Relaxed structures from a DFT study of interstitial Li at the antiphase boundary on (110) in GaSb (F-43m)

They can include metastable forms, forms that only their symmetry keeps from distorting, and reference structures, such as a clean host or a free molecule. Many lattices were held, and may come from another functional. Learned potentials proposed many of the starting structures, and made any amorphous part.

A periodic cell with the fault and a point defect at one site (64 Ga, 1 Li and 64 Sb atoms, charge +1), relaxed in r2SCAN:
129
Lattice="8.673 -6.1327 0 8.673 6.1327 0 0 0 34.7238" pbc="T T T"
Ga 6.507 -3.04 1.05
Ga 10.839 -3.013 1.044
Sb 4.327 -1.52 1.007
Sb 13 -1.481 1.045
Ga 6.487 3.121 1.044
Ga 10.819 3.094 1.049
Sb 8.663 -1.492 1.053
Sb 8.664 4.642 1.053
Ga 8.656 -6.093 3.214
Sb 6.491 -4.558 3.232
Sb 10.83 -4.554 3.224
Ga 4.329 -0.015 3.152
Ga 8.674 0.038 3.214
Ga 13.001 0.03 3.216
Sb 6.501 1.579 3.224
Sb 10.838 1.576 3.232
Ga 6.505 -3.014 5.388
Ga 10.768 -2.962 5.393
Sb 4.33 -1.482 5.405
Sb 13.005 -1.467 5.418
Sb 8.634 -1.438 5.414
Li 4.335 1.555 5.435
Ga 10.828 3.119 5.389
Ga 6.569 3.172 5.395
Sb 8.702 4.697 5.415
Sb 2.142 1.507 7.523
Sb 6.523 1.504 7.523
Sb 10.842 1.501 7.503
Sb 15.166 1.502 7.503
Ga 4.331 -0.09 7.731
Ga 8.69 -0.069 7.704
Ga 13.004 -0.062 7.701
Ga 8.648 6.068 7.705
Ga 4.33 -1.505 9.703
Ga 8.666 -1.481 9.68
Ga 13.004 -1.468 9.678
Ga 8.667 4.653 9.679
Sb 6.505 -3.04 9.848
Sb 10.829 3.092 9.848
Sb 10.843 -3.023 9.861
Sb 6.493 3.108 9.86
Sb 4.33 -0.064 11.936
Sb 8.668 -0.066 11.934
Sb 13.003 -0.064 11.937
Sb 8.665 6.066 11.934
Ga 2.159 1.458 11.964
Ga 6.5 1.458 11.965
Ga 10.834 1.46 11.965
Ga 15.17 1.46 11.965
Sb 6.501 -3.114 14.107
Sb 10.836 -3.114 14.107
Ga 4.331 -1.586 14.115
Ga 8.668 -1.583 14.114
Ga 13.004 -1.584 14.115
Sb 6.5 3.019 14.107
Sb 10.835 3.019 14.107
Ga 8.668 4.55 14.114
Sb 4.332 -0.052 16.275
Sb 8.669 -0.051 16.275
Sb 13.005 -0.051 16.276
Ga 2.163 1.478 16.275
Ga 6.501 1.478 16.275
Ga 10.837 1.479 16.276
Ga 15.173 1.478 16.275
Sb 8.668 6.081 16.276
Sb 6.501 -3.119 18.436
Sb 10.838 -3.119 18.436
Ga 4.333 -1.589 18.442
Ga 8.669 -1.59 18.441
Ga 13.006 -1.589 18.442
Sb 6.501 3.014 18.436
Sb 10.838 3.014 18.436
Ga 8.67 4.544 18.443
Sb 4.334 -0.051 20.604
Sb 8.671 -0.051 20.604
Sb 13.007 -0.051 20.604
Ga 2.166 1.48 20.603
Ga 6.503 1.48 20.603
Ga 10.839 1.48 20.603
Ga 15.175 1.48 20.603
Sb 8.67 6.082 20.605
Sb 6.503 -3.137 22.777
Sb 10.84 -3.137 22.777
Ga 4.335 -1.612 22.752
Ga 8.672 -1.613 22.752
Ga 13.009 -1.612 22.753
Sb 6.503 2.996 22.777
Sb 10.84 2.996 22.777
Ga 8.672 4.52 22.753
Sb 8.669 -6.103 24.855
Sb 4.333 0.03 24.854
Sb 8.669 0.029 24.854
Sb 13.006 0.03 24.855
Ga 6.501 -4.554 25.036
Ga 10.837 -4.554 25.036
Ga 6.502 1.578 25.036
Ga 10.837 1.578 25.035
Ga 6.496 -3.123 27
Ga 10.832 -3.124 27.002
Ga 6.496 3.008 27.001
Ga 10.832 3.009 27
Sb 4.328 -1.573 27.187
Sb 8.665 -1.574 27.188
Sb 13.001 -1.575 27.187
Sb 8.664 4.559 27.188
Ga 8.662 -6.063 29.286
Sb 6.493 -4.54 29.264
Sb 10.83 -4.539 29.268
Ga 4.326 0.07 29.285
Ga 8.662 0.071 29.286
Ga 12.998 0.069 29.285
Sb 6.494 1.595 29.267
Sb 10.831 1.594 29.265
Ga 6.493 -3.024 31.435
Ga 10.827 -3.023 31.438
Sb 4.324 -1.493 31.436
Sb 8.659 -1.492 31.438
Sb 12.996 -1.493 31.438
Ga 6.492 3.11 31.439
Ga 10.827 3.11 31.435
Sb 8.661 4.641 31.438
Ga 8.661 -6.093 33.6
Sb 6.495 -4.559 33.606
Sb 10.826 -4.556 33.613
Ga 8.661 0.039 33.6
Ga 12.997 0.048 33.593
Ga 4.325 0.055 33.585
Sb 6.497 1.577 33.613
Sb 10.826 1.574 33.606

A periodic cell with the fault and a point defect at one site (64 Ga, 1 Li and 64 Sb atoms, charge +1), relaxed in r2SCAN:
129
Lattice="8.673 -6.1327 0 8.673 6.1327 0 0 0 34.7238" pbc="T T T"
Ga 6.504 -3.007 1.079
Ga 10.841 -3.007 1.079
Sb 4.336 -1.477 1.073
Sb 8.672 -1.477 1.073
Sb 13.009 -1.478 1.074
Ga 6.504 3.125 1.082
Ga 10.842 3.125 1.081
Sb 8.673 4.655 1.076
Ga 8.671 -6.075 3.245
Sb 6.503 -4.545 3.239
Sb 10.84 -4.545 3.24
Ga 4.335 0.057 3.243
Ga 8.672 0.056 3.244
Ga 13.008 0.057 3.243
Sb 6.504 1.587 3.242
Sb 10.839 1.587 3.241
Ga 6.503 -2.984 5.392
Ga 10.84 -2.984 5.392
Sb 4.335 -1.46 5.413
Sb 8.672 -1.46 5.414
Sb 13.008 -1.46 5.413
Ga 6.503 3.149 5.393
Ga 10.84 3.148 5.393
Sb 8.672 4.673 5.414
Sb 2.166 1.506 7.491
Sb 6.502 1.505 7.491
Sb 10.839 1.505 7.491
Sb 15.175 1.506 7.491
Ga 4.333 -0.044 7.675
Ga 8.67 -0.044 7.676
Ga 13.007 -0.043 7.675
Ga 8.67 6.09 7.676
Ga 4.332 -1.475 9.64
Ga 8.668 -1.475 9.64
Ga 13.006 -1.475 9.639
Ga 8.668 4.658 9.639
Sb 6.5 -3.024 9.824
Sb 10.837 -3.024 9.824
Sb 6.501 3.108 9.824
Sb 10.837 3.108 9.824
Sb 4.333 -0.061 11.901
Sb 8.67 -0.061 11.901
Sb 13.007 -0.061 11.901
Ga 2.166 1.464 11.924
Ga 6.502 1.463 11.924
Ga 10.839 1.463 11.923
Ga 15.174 1.464 11.924
Sb 8.67 6.073 11.9
Sb 6.502 -3.108 14.075
Sb 10.839 -3.109 14.075
Ga 4.333 -1.578 14.072
Ga 8.671 -1.579 14.072
Ga 13.007 -1.578 14.072
Sb 6.502 3.024 14.073
Sb 10.838 3.024 14.073
Ga 8.671 4.554 14.07
Sb 4.334 -0.044 16.241
Sb 8.67 -0.046 16.241
Sb 13.006 -0.044 16.241
Ga 2.166 1.487 16.237
Ga 6.503 1.485 16.233
Ga 10.837 1.485 16.234
Ga 15.174 1.486 16.236
Sb 8.67 6.09 16.237
Sb 6.502 -3.11 18.406
Sb 10.839 -3.109 18.407
Ga 4.333 -1.58 18.4
Ga 8.67 -1.579 18.402
Ga 13.009 -1.581 18.4
Sb 6.503 3.022 18.402
Sb 10.838 3.022 18.402
Ga 8.671 4.554 18.394
Sb 4.335 -0.045 20.572
Sb 8.672 -0.039 20.571
Sb 13.007 -0.045 20.571
Ga 2.174 1.494 20.57
Ga 6.501 1.489 20.56
Ga 10.842 1.488 20.56
Ga 15.168 1.495 20.57
Sb 8.671 6.104 20.559
Ga 8.674 4.485 22.648
Ga 4.334 -1.59 22.724
Ga 8.673 -1.595 22.715
Ga 13.011 -1.591 22.723
Sb 6.492 2.995 22.748
Sb 10.854 2.994 22.749
Sb 6.505 -3.119 22.753
Sb 10.84 -3.119 22.752
Sb 4.339 0.048 24.837
Sb 8.674 0.036 24.826
Sb 13.009 0.049 24.835
Sb 8.674 6.13 24.779
Ga 6.504 -4.53 25.009
Ga 10.845 -4.529 25.01
Ga 6.514 1.597 25.017
Ga 10.834 1.597 25.019
Ga 6.447 -3.068 26.996
Ga 10.915 -3.061 26.996
Ga 6.514 2.997 27.001
Ga 10.841 2.998 27.002
Li 8.706 -4.558 27.117
Sb 4.304 -1.537 27.183
Sb 8.678 -1.529 27.192
Sb 13.056 -1.533 27.183
Sb 8.677 4.566 27.186
Sb 6.503 -4.522 29.283
Sb 10.853 -4.521 29.283
Ga 4.353 0.072 29.31
Ga 8.676 0.085 29.328
Ga 13 0.074 29.312
Sb 6.509 1.612 29.278
Sb 10.843 1.611 29.278
Ga 8.676 -6.105 29.38
Ga 6.511 -3.006 31.474
Ga 10.837 -3.005 31.475
Sb 4.339 -1.477 31.46
Sb 8.674 -1.474 31.466
Sb 13.01 -1.478 31.461
Ga 6.491 3.108 31.47
Ga 10.859 3.107 31.47
Sb 8.676 4.622 31.503
Ga 8.674 -6.065 33.65
Sb 6.502 -4.543 33.63
Sb 10.845 -4.543 33.631
Ga 4.338 0.054 33.637
Ga 8.673 0.059 33.641
Ga 13.009 0.054 33.638
Sb 6.503 1.587 33.637
Sb 10.844 1.586 33.637
